Relaxed structures from a DFT study of interstitial H at the I2 stacking fault on (0001) in AlN (P63mc)

They can include metastable forms and reference structures, such as a clean host or a free molecule. Learned potentials proposed many of the starting structures, and made any amorphous part.

A guest at one site (Al120HN120, charge +1), relaxed in r2SCAN:
241
Lattice="9.3213 -5.3817 0 0 10.7633 0 -1.5536 -0.8969 24.9637" pbc="T T T"
N 4.662 -2.691 1.863
N 7.77 -2.691 1.871
N 0 0 1.883
N 3.106 -0.001 1.871
N 6.215 0 1.863
N 1.552 2.69 1.871
N 4.66 2.69 1.863
N 7.768 2.692 1.871
N 0 5.382 1.863
N 3.107 5.381 1.863
N 6.216 5.38 1.871
N 1.554 8.074 1.871
Al 6.213 -3.587 2.448
Al 4.664 -0.899 2.447
Al 7.768 -0.894 2.447
Al 3.109 1.795 2.448
Al 6.212 1.792 2.447
Al 1.554 4.488 2.447
Al 4.658 4.483 2.447
Al 0 7.173 2.448
Al 3.11 7.174 2.447
Al 1.558 -0.899 2.452
Al 0 1.798 2.452
Al 7.764 4.482 2.452
N 4.663 -0.899 4.349
N 7.769 -0.895 4.349
N 6.212 1.793 4.349
N 1.553 4.487 4.349
N 4.659 4.483 4.349
N 3.11 7.175 4.349
N 6.213 -3.587 4.352
N 1.551 -0.895 4.376
N 0 1.79 4.376
N 3.109 1.795 4.352
N 7.771 4.486 4.376
N 0 7.174 4.352
Al 4.659 -2.69 4.939
Al 7.757 -2.682 4.932
Al 0 0 4.885
Al 3.121 0.005 4.932
Al 6.215 0 4.935
Al 1.565 2.7 4.932
Al 4.663 2.692 4.939
Al 7.766 2.676 4.932
Al 0 5.38 4.939
Al 3.107 5.381 4.935
Al 6.201 5.387 4.932
Al 1.556 8.058 4.932
N 4.66 -2.69 6.84
N 7.753 -2.675 6.833
N 3.129 0.005 6.833
N 6.215 0 6.835
N 1.569 2.707 6.833
N 4.662 2.691 6.84
N 7.762 2.67 6.833
N 0 5.38 6.84
N 3.107 5.381 6.835
N 6.193 5.386 6.833
N 1.56 8.052 6.833
N 0 0 6.888
Al 6.207 -3.583 7.442
Al 1.673 -0.966 7.429
Al 4.68 -0.901 7.439
Al 7.761 -0.879 7.439
Al 3.115 1.798 7.442
Al 6.202 1.779 7.439
Al 0 1.931 7.429
Al 7.649 4.416 7.429
Al 1.561 4.503 7.439
Al 4.642 4.481 7.439
Al 0 7.166 7.442
Al 3.12 7.16 7.439
H 0 0 7.913
N 6.214 -3.588 9.332
N 1.542 -0.89 9.316
N 4.659 -0.896 9.332
N 7.768 -0.899 9.332
N 0 1.779 9.316
N 3.108 1.794 9.332
N 6.217 1.795 9.332
N 1.554 4.482 9.332
N 4.663 4.486 9.332
N 7.781 4.492 9.316
N 0 7.175 9.332
N 3.106 7.177 9.332
Al 4.659 -2.69 9.94
Al 7.762 -2.691 9.94
Al 3.111 0.005 9.94
Al 6.215 0 9.941
Al 1.56 2.691 9.94
Al 4.663 2.692 9.94
Al 7.771 2.685 9.94
Al 0 5.379 9.94
Al 3.107 5.381 9.941
Al 6.211 5.387 9.94
Al 1.551 8.066 9.94
Al 0 0 10.008
N 4.661 -2.691 11.841
N 7.77 -2.694 11.84
N 3.104 -0.001 11.84
N 6.215 0 11.841
N 1.552 2.688 11.84
N 4.661 2.69 11.841
N 7.769 2.693 11.84
N 0 5.382 11.841
N 3.107 5.381 11.841
N 6.218 5.381 11.84
N 1.553 8.075 11.84
N 0 0 11.87
Al 7.761 -4.481 12.472
Al 3.108 -1.795 12.459
Al 6.214 -1.794 12.458
Al 1.561 0.901 12.472
Al 4.661 0.897 12.458
Al 7.768 0.896 12.458
Al 0 3.589 12.459
Al 3.108 3.588 12.458
Al 6.214 3.587 12.459
Al 1.554 6.278 12.458
Al 4.661 6.279 12.458
Al 0 8.961 12.472
N 7.767 -4.484 14.367
N 3.107 -1.794 14.36
N 6.215 -1.794 14.36
N 1.555 0.897 14.367
N 4.661 0.897 14.36
N 7.768 0.897 14.36
N 0 3.587 14.36
N 3.107 3.587 14.36
N 6.215 3.588 14.36
N 1.554 6.279 14.36
N 4.661 6.278 14.36
N 0 8.968 14.367
Al 6.213 -3.587 14.977
Al 1.555 -0.898 14.978
Al 4.661 -0.897 14.974
Al 7.768 -0.897 14.974
Al 0 1.795 14.978
Al 3.109 1.795 14.977
Al 6.215 1.793 14.974
Al 1.554 4.485 14.974
Al 4.661 4.485 14.974
Al 7.767 4.484 14.978
Al 0 7.173 14.977
Al 3.107 7.175 14.974
N 6.214 -3.588 16.868
N 1.554 -0.897 16.868
N 4.661 -0.897 16.866
N 7.768 -0.897 16.866
N 0 1.794 16.868
N 3.108 1.794 16.868
N 6.215 1.794 16.866
N 1.554 4.484 16.866
N 4.661 4.485 16.866
N 7.768 4.484 16.868
N 0 7.175 16.868
N 3.107 7.175 16.866
Al 7.768 -4.485 17.466
Al 3.108 -1.794 17.466
Al 6.214 -1.794 17.466
Al 1.554 0.897 17.466
Al 4.661 0.897 17.466
Al 7.768 0.896 17.466
Al 0 3.588 17.466
Al 3.108 3.588 17.466
Al 6.214 3.587 17.466
Al 1.554 6.278 17.466
Al 4.661 6.278 17.466
Al 0 8.969 17.466
N 7.768 -4.485 19.361
N 3.108 -1.794 19.361
N 6.215 -1.794 19.361
N 1.554 0.897 19.361
N 4.661 0.897 19.361
N 7.768 0.897 19.361
N 0 3.588 19.361
N 3.108 3.588 19.361
N 6.214 3.588 19.361
N 1.554 6.278 19.361
N 4.661 6.278 19.361
N 0 8.969 19.361
Al 6.215 -3.588 19.955
Al 1.554 -0.897 19.955
Al 4.661 -0.897 19.955
Al 7.768 -0.897 19.955
Al 0 1.794 19.955
Al 3.107 1.794 19.955
Al 6.215 1.794 19.955
Al 1.554 4.485 19.955
Al 4.661 4.484 19.955
Al 7.768 4.484 19.955
Al 0 7.176 19.955
Al 3.108 7.175 19.955
N 6.215 -3.588 21.853
N 1.553 -0.897 21.853
N 4.661 -0.897 21.853
N 7.768 -0.897 21.853
N 0 1.793 21.853
N 3.107 1.794 21.853
N 6.215 1.794 21.853
N 1.554 4.485 21.853
N 4.662 4.484 21.853
N 7.768 4.485 21.854
N 0 7.176 21.853
N 3.108 7.175 21.853
Al 7.768 -4.486 22.444
Al 3.107 -1.794 22.442
Al 6.215 -1.794 22.442
Al 1.553 0.897 22.443
Al 4.661 0.897 22.442
Al 7.768 0.897 22.443
Al 0 3.587 22.442
Al 3.108 3.588 22.442
Al 6.215 3.588 22.444
Al 1.554 6.279 22.442
Al 4.661 6.278 22.443
Al 0 8.97 22.444
N 7.768 -4.486 24.347
N 3.107 -1.794 24.342
N 6.215 -1.795 24.342
N 1.553 0.896 24.344
N 4.662 0.897 24.342
N 7.768 0.898 24.344
N 0 3.587 24.342
N 3.108 3.588 24.342
N 6.216 3.588 24.347
N 1.553 6.279 24.342
N 4.662 6.278 24.344
N -0.001 8.97 24.347
Al 6.215 -3.588 24.929
Al 1.554 -0.897 24.929
Al 4.661 -0.897 24.926
Al 7.768 -0.897 24.926
Al 0 1.794 24.929
Al 3.108 1.794 24.926
Al 6.214 1.794 24.929
Al 1.554 4.485 24.926
Al 4.661 4.484 24.929
Al 7.768 4.485 24.934
Al 0 7.176 24.929
Al 3.107 7.175 24.926

A guest at one site (Al120HN120, charge +1), relaxed in r2SCAN:
241
Lattice="9.3213 -5.3817 0 0 10.7633 0 -1.5536 -0.8969 24.9637" pbc="T T T"
N 4.665 -2.689 1.867
N 7.772 -2.688 1.868
N 0.004 0.002 1.868
N 3.111 0.003 1.873
N 6.219 0.002 1.867
N 1.558 2.693 1.873
N 4.665 2.694 1.873
N 7.773 2.694 1.867
N 0.003 5.385 1.867
N 3.111 5.386 1.867
N 6.22 5.385 1.867
N 1.558 8.075 1.868
Al 6.222 1.795 2.449
Al 4.665 4.492 2.449
Al 6.219 -3.585 2.453
Al 1.556 -0.896 2.452
Al 4.667 -0.896 2.451
Al 7.773 -0.895 2.453
Al 0.002 1.796 2.452
Al 3.112 1.797 2.456
Al 1.557 4.491 2.451
Al 7.772 4.487 2.454
Al 0.004 7.178 2.453
Al 3.111 7.179 2.453
N 6.22 -3.584 4.356
N 1.556 -0.896 4.356
N 4.669 -0.897 4.353
N 7.774 -0.894 4.356
N 0.002 1.796 4.356
N 3.115 1.799 4.37
N 6.226 1.795 4.351
N 1.558 4.492 4.353
N 4.667 4.494 4.351
N 7.773 4.488 4.358
N 0.006 7.179 4.356
N 3.112 7.18 4.356
Al 4.667 -2.69 4.94
Al 7.77 -2.686 4.94
Al 0.004 0.003 4.941
Al 3.114 -0.009 4.924
Al 6.221 0.001 4.938
Al 1.549 2.702 4.924
Al 4.682 2.704 4.914
Al 7.776 2.695 4.94
Al 0.003 5.387 4.94
Al 3.112 5.387 4.938
Al 6.221 5.388 4.94
Al 1.558 8.073 4.94
N 4.666 -2.689 6.844
N 7.772 -2.686 6.845
N 0.009 0.005 6.849
N 3.117 0.002 6.836
N 6.219 0.003 6.843
N 1.56 2.699 6.836
N 4.689 2.707 6.826
N 7.774 2.695 6.844
N 0.004 5.386 6.844
N 3.111 5.385 6.843
N 6.221 5.386 6.844
N 1.56 8.074 6.845
Al 3.143 1.815 7.272
Al 6.219 -3.586 7.431
Al 1.56 -0.901 7.422
Al 4.672 -0.9 7.428
Al 7.773 -0.893 7.432
Al -0.001 1.802 7.422
Al 6.229 1.793 7.423
Al 1.556 4.497 7.428
Al 4.667 4.498 7.423
Al 7.773 4.488 7.431
Al 0.004 7.18 7.431
Al 3.113 7.179 7.432
H 2.167 1.251 8.987
N 6.22 -3.6 9.332
N 1.571 -0.881 9.336
N 4.684 -0.916 9.335
N 7.773 -0.897 9.334
N 3.021 1.745 9.294
N 0.022 1.801 9.336
N 6.189 1.788 9.328
N 1.549 4.514 9.335
N 4.643 4.466 9.328
N 7.767 4.485 9.333
N -0.008 7.187 9.332
N 3.109 7.181 9.334
Al 4.673 -2.713 9.937
Al 7.761 -2.692 9.933
Al -0.008 -0.004 9.942
Al 6.226 -0.007 9.939
Al 4.68 2.702 9.936
Al 7.76 2.694 9.932
Al -0.014 5.404 9.937
Al 3.107 5.396 9.939
Al 6.212 5.374 9.932
Al 1.549 8.068 9.933
Al 3.155 -0.126 10.006
Al 1.468 2.796 10.006
N 4.658 -2.695 11.842
N 7.765 -2.694 11.838
N -0.003 -0.001 11.84
N 6.212 -0.002 11.841
N 4.635 2.676 11.818
N 7.757 2.688 11.835
N -0.005 5.382 11.842
N 3.104 5.381 11.841
N 6.206 5.374 11.835
N 1.549 8.072 11.838
N 3.109 -0.011 11.862
N 1.545 2.698 11.862
Al 7.76 -4.489 12.456
Al 3.104 -1.815 12.477
Al 6.211 -1.797 12.459
Al 1.544 0.892 12.466
Al 4.665 0.889 12.469
Al 7.763 0.897 12.461
Al -0.02 3.596 12.477
Al 3.102 3.596 12.469
Al 6.206 3.583 12.452
Al 1.549 6.278 12.459
Al 4.658 6.275 12.461
Al -0.008 8.965 12.456
N 7.763 -4.487 14.356
N 3.103 -1.799 14.367
N 6.211 -1.795 14.359
N 1.55 0.895 14.36
N 4.658 0.896 14.361
N 7.764 0.896 14.36
N -0.006 3.587 14.367
N 3.105 3.586 14.361
N 6.205 3.583 14.351
N 1.551 6.276 14.359
N 4.657 6.276 14.36
N -0.005 8.967 14.356
Al 6.211 -3.589 14.975
Al 1.548 -0.9 14.977
Al 4.658 -0.9 14.979
Al 7.761 -0.896 14.98
Al -0.006 1.791 14.977
Al 3.103 1.792 14.978
Al 6.212 1.793 14.977
Al 1.55 4.484 14.979
Al 4.658 4.484 14.977
Al 7.762 4.482 14.971
Al -0.003 7.174 14.975
Al 3.104 7.17 14.98
N 6.212 -3.589 16.865
N 1.55 -0.898 16.865
N 4.658 -0.898 16.866
N 7.765 -0.897 16.868
N -0.003 1.792 16.865
N 3.105 1.793 16.866
N 6.212 1.793 16.865
N 1.552 4.483 16.866
N 4.659 4.483 16.865
N 7.764 4.483 16.861
N -0.002 7.174 16.865
N 3.105 7.173 16.868
Al 7.765 -4.487 17.466
Al 3.104 -1.795 17.467
Al 6.212 -1.795 17.469
Al 1.551 0.896 17.468
Al 4.659 0.896 17.468
Al 7.766 0.897 17.468
Al -0.003 3.586 17.467
Al 3.105 3.587 17.468
Al 6.212 3.587 17.468
Al 1.551 6.278 17.469
Al 4.659 6.277 17.468
Al -0.003 8.968 17.466
N 7.767 -4.485 19.359
N 3.106 -1.794 19.359
N 6.213 -1.794 19.36
N 1.553 0.897 19.36
N 4.66 0.897 19.36
N 7.767 0.897 19.36
N -0.001 3.587 19.359
N 3.107 3.588 19.36
N 6.214 3.588 19.36
N 1.553 6.278 19.36
N 4.66 6.278 19.36
N -0.001 8.97 19.359
Al 6.214 -3.588 19.957
Al 1.553 -0.897 19.957
Al 4.66 -0.897 19.958
Al 7.767 -0.897 19.957
Al -0.001 1.794 19.957
Al 3.106 1.794 19.958
Al 6.214 1.794 19.958
Al 1.553 4.484 19.958
Al 4.66 4.485 19.958
Al 7.767 4.485 19.958
Al -0.001 7.176 19.957
Al 3.107 7.176 19.957
N 6.216 -3.587 21.852
N 1.554 -0.896 21.852
N 4.661 -0.896 21.852
N 7.769 -0.896 21.852
N 0.001 1.794 21.852
N 3.108 1.795 21.853
N 6.215 1.795 21.852
N 1.554 4.485 21.852
N 4.661 4.485 21.852
N 7.769 4.486 21.852
N 0.001 7.177 21.852
N 3.108 7.177 21.852
Al 7.769 -4.484 22.446
Al 3.108 -1.793 22.445
Al 6.215 -1.793 22.444
Al 1.555 0.898 22.446
Al 4.662 0.898 22.446
Al 7.769 0.898 22.445
Al 0.001 3.588 22.445
Al 3.108 3.588 22.446
Al 6.215 3.589 22.445
Al 1.555 6.28 22.444
Al 4.662 6.28 22.445
Al 0.001 8.971 22.446
N 7.771 -4.483 24.344
N 3.109 -1.792 24.344
N 6.217 -1.792 24.342
N 1.556 0.899 24.345
N 4.663 0.899 24.344
N 7.771 0.899 24.342
N 0.002 3.589 24.344
N 3.11 3.589 24.344
N 6.217 3.59 24.342
N 1.556 6.28 24.342
N 4.663 6.281 24.342
N 0.003 8.972 24.344
Al 3.11 -3.587 24.931
Al 6.217 -3.586 24.931
Al -1.551 -0.895 24.932
Al 1.556 -0.895 24.934
Al 4.664 -0.896 24.93
Al 0.003 1.796 24.934
Al 3.11 1.796 24.933
Al 6.218 1.796 24.931
Al -1.551 4.487 24.931
Al 1.556 4.487 24.93
Al 4.664 4.487 24.931
Al 0.003 7.177 24.931

A guest at one site (Al120HN120, charge +1), relaxed in r2SCAN:
241
Lattice="9.3213 -5.3817 0 0 10.7633 0 -1.5536 -0.8969 24.9637" pbc="T T T"
N 4.662 -2.69 1.872
N 7.769 -2.691 1.872
N 0.001 0.001 1.873
N 3.107 0.001 1.872
N 6.215 0.001 1.872
N 1.554 2.691 1.872
N 4.661 2.691 1.872
N 7.769 2.692 1.872
N 0.001 5.383 1.872
N 3.108 5.382 1.872
N 6.216 5.382 1.872
N 1.554 8.074 1.872
Al 6.215 -3.587 2.461
Al 1.554 -0.896 2.463
Al 4.661 -0.896 2.461
Al 7.768 -0.897 2.461
Al 0.001 1.794 2.463
Al 3.107 1.794 2.462
Al 6.215 1.795 2.461
Al 1.554 4.485 2.461
Al 4.662 4.486 2.461
Al 7.769 4.486 2.463
Al 0.001 7.177 2.462
Al 3.107 7.177 2.461
N 6.216 -3.588 4.363
N 1.553 -0.895 4.365
N 4.66 -0.896 4.361
N 7.768 -0.897 4.361
N 0.001 1.793 4.365
N 3.107 1.794 4.363
N 6.216 1.795 4.361
N 1.554 4.484 4.361
N 4.662 4.486 4.361
N 7.77 4.486 4.365
N 0.001 7.177 4.363
N 3.107 7.177 4.361
Al 4.661 -2.69 4.945
Al 7.769 -2.69 4.948
Al 3.108 0 4.948
Al 6.215 0.001 4.944
Al 1.554 2.692 4.948
Al 4.661 2.692 4.945
Al 7.768 2.692 4.948
Al 0.001 5.383 4.945
Al 3.108 5.382 4.944
Al 6.215 5.382 4.948
Al 1.554 8.074 4.948
Al 0.001 0.001 4.952
N 4.663 -2.691 6.846
N 6.215 0.001 6.846
N 4.66 2.691 6.846
N 0.001 5.384 6.846
N 3.108 5.382 6.846
N 7.77 -2.69 6.854
N 0.001 0.001 6.865
N 3.106 -0.001 6.854
N 1.552 2.691 6.854
N 7.768 2.694 6.854
N 6.216 5.381 6.854
N 1.555 8.075 6.854
Al 6.214 -3.586 7.432
Al 1.557 -0.898 7.435
Al 4.664 -0.898 7.429
Al 7.769 -0.893 7.429
Al 0.001 1.798 7.435
Al 3.109 1.795 7.432
Al 6.212 1.793 7.429
Al 1.554 4.489 7.429
Al 4.658 4.483 7.429
Al 7.765 4.484 7.435
Al 0.001 7.175 7.432
Al 3.111 7.175 7.429
N 6.216 -3.587 9.335
N 4.663 -0.899 9.331
N 7.77 -0.893 9.331
N 3.107 1.794 9.335
N 6.211 1.794 9.331
N 1.553 4.489 9.331
N 4.659 4.483 9.331
N 0.001 7.177 9.335
N 3.111 7.176 9.331
N 1.549 -0.893 9.36
N 0.001 1.789 9.36
N 7.773 4.488 9.36
Al 4.662 -2.69 9.922
Al 7.759 -2.679 9.916
Al 0.001 0.001 9.868
Al 3.122 0.003 9.916
Al 6.215 0.001 9.918
Al 1.563 2.703 9.916
Al 4.661 2.691 9.922
Al 7.763 2.678 9.916
Al 0.001 5.383 9.922
Al 3.108 5.382 9.918
Al 6.201 5.385 9.916
Al 1.559 8.06 9.916
N 4.661 -2.69 11.835
N 7.76 -2.67 11.828
N 3.129 -0.002 11.828
N 6.215 0.001 11.83
N 1.563 2.711 11.828
N 4.662 2.692 11.835
N 7.755 2.674 11.828
N 0.001 5.382 11.835
N 3.108 5.382 11.83
N 6.193 5.38 11.828
N 1.567 8.056 11.828
N 0.001 0.001 11.952
Al 7.646 -4.413 12.443
Al 3.114 -1.797 12.448
Al 6.201 -1.778 12.447
Al 4.681 0.902 12.447
Al 7.763 0.878 12.447
Al 1.677 0.968 12.443
Al 0.001 3.596 12.448
Al 3.122 3.603 12.447
Al 6.208 3.585 12.448
Al 1.56 6.26 12.447
Al 4.641 6.284 12.447
Al 0.001 8.829 12.443
H 0.001 0.001 12.989
N 7.771 -4.486 14.333
N 3.11 -1.794 14.349
N 1.551 0.896 14.333
N 0.001 3.591 14.349
N 6.213 3.587 14.349
N 0.001 8.974 14.333
N 6.216 -1.793 14.35
N 4.661 0.897 14.35
N 7.768 0.899 14.351
N 3.107 3.588 14.35
N 1.554 6.28 14.351
N 4.662 6.279 14.35
Al 6.208 -3.583 14.973
Al 1.567 -0.903 14.971
Al 4.663 -0.896 14.969
Al 7.768 -0.895 14.969
Al 0.001 1.809 14.971
Al 3.115 1.799 14.973
Al 6.214 1.793 14.969
Al 1.555 4.487 14.969
Al 4.66 4.485 14.969
Al 7.756 4.478 14.971
Al 0.001 7.168 14.973
Al 3.109 7.175 14.969
N 6.217 -3.588 16.857
N 1.553 -0.896 16.854
N 4.661 -0.897 16.858
N 7.769 -0.896 16.858
N 0.001 1.794 16.853
N 3.106 1.793 16.857
N 6.215 1.795 16.858
N 1.554 4.486 16.858
N 4.661 4.485 16.858
N 7.769 4.486 16.854
N 0.001 7.179 16.857
N 3.108 7.177 16.858
Al 7.769 -4.484 17.466
Al 3.109 -1.794 17.464
Al 6.216 -1.792 17.464
Al 1.554 0.897 17.466
Al 4.662 0.897 17.464
Al 7.768 0.898 17.464
Al 0.001 3.59 17.464
Al 3.107 3.589 17.464
Al 6.214 3.588 17.464
Al 1.555 6.28 17.464
Al 4.661 6.279 17.464
Al 0.001 8.971 17.465
N 7.769 -4.484 19.353
N 3.107 -1.793 19.353
N 6.215 -1.793 19.354
N 1.554 0.897 19.354
N 4.661 0.898 19.354
N 7.769 0.898 19.354
N 0.001 3.588 19.353
N 3.108 3.588 19.354
N 6.216 3.589 19.353
N 1.554 6.279 19.354
N 4.662 6.28 19.354
N 0.001 8.971 19.353
Al 6.215 -3.587 19.957
Al 1.554 -0.896 19.958
Al 4.661 -0.896 19.957
Al 7.769 -0.896 19.957
Al 0.001 1.795 19.958
Al 3.108 1.795 19.957
Al 6.215 1.795 19.957
Al 1.554 4.485 19.957
Al 4.661 4.486 19.957
Al 7.768 4.485 19.958
Al 0.001 7.176 19.957
Al 3.108 7.176 19.957
N 6.215 -3.587 21.849
N 1.554 -0.896 21.85
N 4.661 -0.896 21.849
N 7.769 -0.896 21.849
N 0.001 1.795 21.85
N 3.108 1.795 21.849
N 6.215 1.795 21.849
N 1.554 4.485 21.849
N 4.661 4.485 21.849
N 7.769 4.486 21.85
N 0.001 7.177 21.849
N 3.108 7.176 21.849
Al 7.768 -4.484 22.449
Al 3.108 -1.793 22.448
Al 6.215 -1.793 22.448
Al 1.554 0.898 22.449
Al 4.661 0.898 22.448
Al 7.768 0.898 22.448
Al 0.001 3.589 22.448
Al 3.108 3.589 22.448
Al 6.215 3.589 22.448
Al 1.554 6.279 22.448
Al 4.661 6.279 22.448
Al 0.001 8.97 22.449
N 7.768 -4.484 24.344
N 3.108 -1.793 24.343
N 6.215 -1.793 24.343
N 1.554 0.898 24.344
N 4.661 0.898 24.343
N 7.768 0.898 24.343
N 0.001 3.588 24.343
N 3.108 3.589 24.343
N 6.215 3.589 24.343
N 1.554 6.28 24.343
N 4.661 6.279 24.343
N 0.001 8.97 24.343
Al 7.768 -6.278 24.938
Al 3.108 -3.587 24.937
Al 6.215 -3.587 24.938
Al 1.554 -0.896 24.938
Al 4.661 -0.896 24.937
Al 7.768 -0.896 24.937
Al 0 1.794 24.938
Al 3.108 1.795 24.937
Al 6.215 1.795 24.937
Al 1.554 4.486 24.937
Al 4.662 4.485 24.937
Al 0.001 7.177 24.938

A guest at one site (Al120HN120, charge +1), relaxed in r2SCAN:
241
Lattice="9.3213 -5.3817 0 0 10.7633 0 -1.5536 -0.8969 24.9637" pbc="T T T"
N 4.661 -2.692 1.872
N 7.769 -2.692 1.872
N 0.001 -0.001 1.873
N 3.108 -0.001 1.873
N 6.215 -0.001 1.872
N 1.554 2.69 1.873
N 4.661 2.69 1.872
N 7.768 2.69 1.872
N 0.001 5.381 1.872
N 3.107 5.381 1.871
N 6.215 5.381 1.872
N 1.554 8.072 1.873
Al 6.215 -3.589 2.464
Al 1.554 -0.898 2.466
Al 4.661 -0.898 2.465
Al 7.769 -0.898 2.464
Al 0.001 1.793 2.465
Al 3.108 1.793 2.465
Al 6.215 1.793 2.464
Al 1.554 4.484 2.465
Al 4.661 4.484 2.464
Al 7.768 4.483 2.465
Al 0.001 7.174 2.464
Al 3.108 7.174 2.465
N 6.215 -3.591 4.361
N 1.554 -0.901 4.364
N 4.661 -0.901 4.362
N 7.769 -0.901 4.361
N 0.001 1.79 4.363
N 3.107 1.79 4.363
N 6.214 1.79 4.361
N 1.554 4.481 4.362
N 4.66 4.481 4.361
N 7.768 4.481 4.362
N 0.001 7.171 4.361
N 3.107 7.171 4.361
Al 4.661 -2.696 4.949
Al 7.768 -2.695 4.95
Al 6.216 -0.004 4.948
Al 4.662 2.687 4.95
Al 7.768 2.686 4.949
Al 6.214 5.378 4.948
Al 1.554 8.067 4.95
Al 0 -0.004 4.95
Al 3.108 -0.004 4.95
Al 1.554 2.687 4.95
Al 0.001 5.378 4.95
Al 3.107 5.378 4.95
N 4.662 -2.699 6.848
N 7.768 -2.697 6.85
N 6.217 -0.007 6.847
N 4.661 2.685 6.85
N 7.768 2.682 6.848
N 6.212 5.375 6.847
N 1.554 8.065 6.85
N -0.001 -0.007 6.852
N 3.109 -0.007 6.852
N 1.554 2.685 6.852
N 0.001 5.375 6.851
N 3.107 5.375 6.851
Al 6.215 -3.596 7.434
Al 1.554 -0.905 7.429
Al 4.666 -0.907 7.428
Al 7.769 -0.903 7.435
Al 0 1.788 7.432
Al 3.108 1.788 7.432
Al 6.215 1.786 7.434
Al 1.554 4.48 7.435
Al 4.66 4.478 7.435
Al 7.763 4.475 7.428
Al 0 7.169 7.435
Al 3.108 7.169 7.435
N 6.216 -3.599 9.336
N 1.554 -0.906 9.334
N 4.67 -0.911 9.33
N 7.771 -0.906 9.338
N 0.001 1.785 9.338
N 3.107 1.785 9.338
N 6.213 1.783 9.336
N 1.554 4.477 9.341
N 4.659 4.476 9.338
N 7.759 4.47 9.33
N 0 7.167 9.338
N 3.108 7.167 9.338
Al 4.665 -2.703 9.92
Al 7.766 -2.699 9.92
Al -0.014 -0.018 9.891
Al 3.122 -0.018 9.891
Al 6.218 -0.01 9.922
Al 1.554 2.687 9.908
Al 4.663 2.683 9.92
Al 7.765 2.679 9.92
Al 0 5.375 9.923
Al 3.108 5.375 9.923
Al 6.211 5.372 9.922
Al 1.554 8.062 9.92
N 4.665 -2.702 11.838
N 7.768 -2.701 11.839
N -0.016 -0.023 11.818
N 3.125 -0.023 11.818
N 6.217 -0.01 11.839
N 4.662 2.681 11.839
N 7.765 2.68 11.838
N 0.002 5.37 11.841
N 3.106 5.37 11.841
N 6.213 5.372 11.839
N 1.554 8.064 11.839
N 1.554 2.663 11.854
Al 1.554 0.831 12.274
Al 7.758 -4.491 12.436
Al 3.114 -1.814 12.43
Al 6.215 -1.801 12.442
Al 4.671 0.891 12.436
Al 7.769 0.889 12.44
Al -0.013 3.584 12.436
Al 3.121 3.584 12.436
Al 6.215 3.58 12.442
Al 1.554 6.27 12.442
Al 4.66 6.27 12.44
Al -0.006 8.949 12.43
H 1.555 1.94 13.872
N 3.103 -1.767 14.345
N 1.554 1.005 14.327
N 0.006 8.996 14.345
N 7.75 -4.488 14.354
N 6.219 -1.793 14.355
N 4.68 0.894 14.354
N 7.78 0.903 14.352
N 0.004 3.578 14.359
N 3.105 3.577 14.359
N 6.211 3.588 14.355
N 1.554 6.283 14.354
N 4.65 6.285 14.352
Al 6.194 -3.584 14.967
Al 1.554 -0.915 14.957
Al 4.674 -0.896 14.969
Al 7.766 -0.884 14.967
Al -0.117 1.827 15.035
Al 3.226 1.827 15.035
Al 6.236 1.798 14.967
Al 1.554 4.497 14.978
Al 4.664 4.497 14.967
Al 7.756 4.485 14.969
Al 0.006 7.185 14.964
Al 3.103 7.185 14.964
N 1.554 -0.862 16.829
N 6.213 -3.581 16.859
N 4.664 -0.888 16.859
N 7.771 -0.888 16.858
N -0.009 1.801 16.884
N 3.118 1.802 16.884
N 6.217 1.801 16.859
N 1.554 4.492 16.865
N 4.659 4.493 16.858
N 7.766 4.494 16.859
N 0.004 7.192 16.854
N 3.105 7.192 16.854
Al 7.753 -4.484 17.484
Al 3.11 -1.779 17.459
Al 6.217 -1.787 17.466
Al 1.554 0.913 17.482
Al 4.677 0.897 17.484
Al 7.773 0.908 17.464
Al -0.001 3.607 17.48
Al 3.11 3.607 17.48
Al 6.213 3.594 17.466
Al 1.554 6.292 17.464
Al 4.657 6.29 17.464
Al -0.001 8.984 17.459
N 3.104 -1.782 19.348
N 0.005 8.981 19.348
N 7.766 -4.479 19.364
N 6.215 -1.787 19.355
N 1.554 0.906 19.36
N 4.664 0.903 19.364
N 7.771 0.905 19.353
N 0.001 3.596 19.362
N 3.108 3.596 19.362
N 6.215 3.595 19.355
N 1.554 6.287 19.353
N 4.66 6.287 19.353
Al 6.212 -3.58 19.964
Al 1.554 -0.889 19.965
Al 4.661 -0.892 19.962
Al 7.767 -0.888 19.963
Al -0.001 1.802 19.967
Al 3.11 1.802 19.967
Al 6.219 1.802 19.964
Al 1.554 4.495 19.965
Al 4.663 4.494 19.963
Al 7.769 4.489 19.962
Al 0.002 7.185 19.958
Al 3.107 7.185 19.958
N 0.001 7.182 21.848
N 3.108 7.182 21.848
N 6.214 -3.583 21.852
N 1.554 -0.892 21.852
N 4.661 -0.893 21.851
N 7.768 -0.891 21.852
N 0.001 1.799 21.853
N 3.108 1.799 21.854
N 6.216 1.799 21.852
N 1.554 4.491 21.853
N 4.662 4.49 21.852
N 7.77 4.488 21.851
Al 7.768 -4.481 22.453
Al 3.108 -1.79 22.454
Al 6.215 -1.789 22.453
Al 1.554 0.902 22.455
Al 4.662 0.901 22.453
Al 7.77 0.902 22.453
Al 0 3.593 22.453
Al 3.108 3.593 22.453
Al 6.215 3.592 22.454
Al 1.554 6.285 22.452
Al 4.66 6.284 22.453
Al 0.001 8.974 22.454
N 7.768 -4.483 24.344
N 3.108 -1.792 24.345
N 6.215 -1.792 24.345
N 1.554 0.899 24.345
N 4.662 0.899 24.344
N 7.769 0.899 24.344
N 0.001 3.59 24.345
N 3.108 3.59 24.345
N 6.215 3.59 24.345
N 1.554 6.281 24.344
N 4.661 6.281 24.344
N 0.001 8.971 24.345
Al 3.108 -3.586 24.942
Al 6.215 -3.586 24.941
Al -1.553 -0.895 24.942
Al 1.554 -0.895 24.943
Al 4.661 -0.895 24.942
Al 0 1.796 24.942
Al 3.108 1.796 24.941
Al 6.215 1.796 24.941
Al -1.553 4.487 24.941
Al 1.554 4.487 24.941
Al 4.661 4.487 24.941
Al 0.001 7.177 24.942
